Relaxed point defects in Ca4P2O (I4/mmm)

Each is one defect in a periodic cell, named by the atoms that it adds and removes. Nearby atoms may have rearranged, and its site needn't be the most stable one. Unless it was free, the lattice is the bulk crystal's, which may come from another functional.

Ca in place of one P atom (Ca29O7P13, charge +2, atomic moments summing to 0.3 μB), relaxed in r2SCAN+rVV10:
49
Lattice="8.9432 -4.4716 0 2.2358 6.7074 -7.4988 2.2358 6.7074 7.4988" pbc="T T T"
Ca 6.728 4.431 -7.396
O 2.245 6.621 -7.331
P 4.465 4.366 -5.402
P 8.967 4.439 -5.344
Ca 6.802 2.064 -4.86
Ca 2.168 6.037 -4.889
Ca 6.617 6.681 -4.852
Ca 11.196 4.263 -3.577
Ca 8.784 -0.259 -2.54
Ca 4.516 4.216 -2.549
Ca 8.334 4.473 -2.545
Ca 5.097 9.024 -2.524
P 11.241 6.695 -2.102
P 6.58 2.144 -1.998
P 2.192 2.176 -1.993
P 6.758 6.733 -1.995
Ca 8.931 2.221 -0.214
O 8.913 4.431 -0.147
O 4.449 4.452 -0.059
Ca 4.487 6.688 -0.136
O 4.527 8.906 -0.079
Ca 4.515 11.115 -0.124
O 8.933 -0.013 -0.015
Ca 2.223 4.389 0.024
Ca 11.19 4.473 -0.037
Ca 8.967 6.657 -0.038
Ca 11.208 8.895 0.024
Ca 2.231 -0.028 0.086
Ca 6.692 -0.025 0.109
Ca 4.464 2.202 0.111
O 8.986 8.892 0.099
Ca 8.932 -2.29 0.197
O 4.46 -0.034 0.217
Ca 6.681 4.446 0.153
Ca 6.761 8.877 0.201
P 2.25 6.734 1.948
P 11.152 6.544 2.028
P 2.238 2.306 2.149
P 6.728 2.268 2.073
P 6.705 6.647 2.079
Ca 8.98 0.426 2.53
Ca 8.936 4.408 2.605
Ca 4.481 4.589 2.616
Ca 4.449 8.841 2.604
Ca 6.727 2.274 4.948
Ca 6.71 6.68 4.948
Ca 2.288 6.772 4.904
P 8.957 4.401 5.517
P 4.595 4.515 5.498

Ca in place of one P atom (Ca29O7P13, charge +4, atomic moments summing to 0.2 μB), relaxed in r2SCAN+rVV10:
49
Lattice="8.9432 -4.4716 0 2.2358 6.7074 -7.4988 2.2358 6.7074 7.4988" pbc="T T T"
Ca 6.652 4.484 -7.352
O 11.083 2.241 -7.276
P 8.918 4.491 -5.429
P 4.354 4.446 -5.293
Ca 10.546 2.214 -4.996
Ca 6.695 2.101 -4.904
Ca 7.222 6.772 -4.941
Ca 4.412 6.698 -3.682
Ca 8.775 -0.267 -2.561
Ca 8.723 4.609 -2.573
Ca 4.523 3.771 -2.493
Ca 4.568 9.595 -2.478
P 6.651 6.758 -2.085
P 6.772 2.141 -2.039
P 2.176 2.154 -1.955
P 11.137 6.747 -2.019
O 4.43 4.444 -0.158
O 8.915 4.453 -0.21
Ca 6.707 -0.033 -0.102
O 8.957 -0.005 -0.129
Ca 11.093 8.945 -0.144
O 4.408 8.968 -0.145
Ca 8.861 2.223 0.044
Ca 6.671 4.46 -0.003
Ca 11.13 4.574 0.044
Ca 4.503 6.711 0
Ca 8.865 6.717 -0.014
O 8.872 8.953 0.034
Ca 8.9 -2.252 0.103
Ca 2.194 0.01 0.15
Ca 2.218 4.36 0.118
Ca 6.649 8.971 0.062
O 4.479 0.003 0.179
Ca 4.459 2.205 0.212
Ca 4.429 11.212 0.192
P 11.167 2.238 1.927
P 6.641 6.694 2.036
P 6.758 2.294 2.059
P 11.053 6.664 2.069
P 2.209 2.259 2.199
Ca 8.86 4.466 2.64
Ca 8.884 0.048 2.664
Ca 4.529 4.61 2.676
Ca 4.391 8.854 2.674
Ca 11.167 2.272 4.884
Ca 6.646 2.369 4.945
Ca 6.642 6.661 4.951
P 8.889 4.442 5.483
P 4.483 4.605 5.56
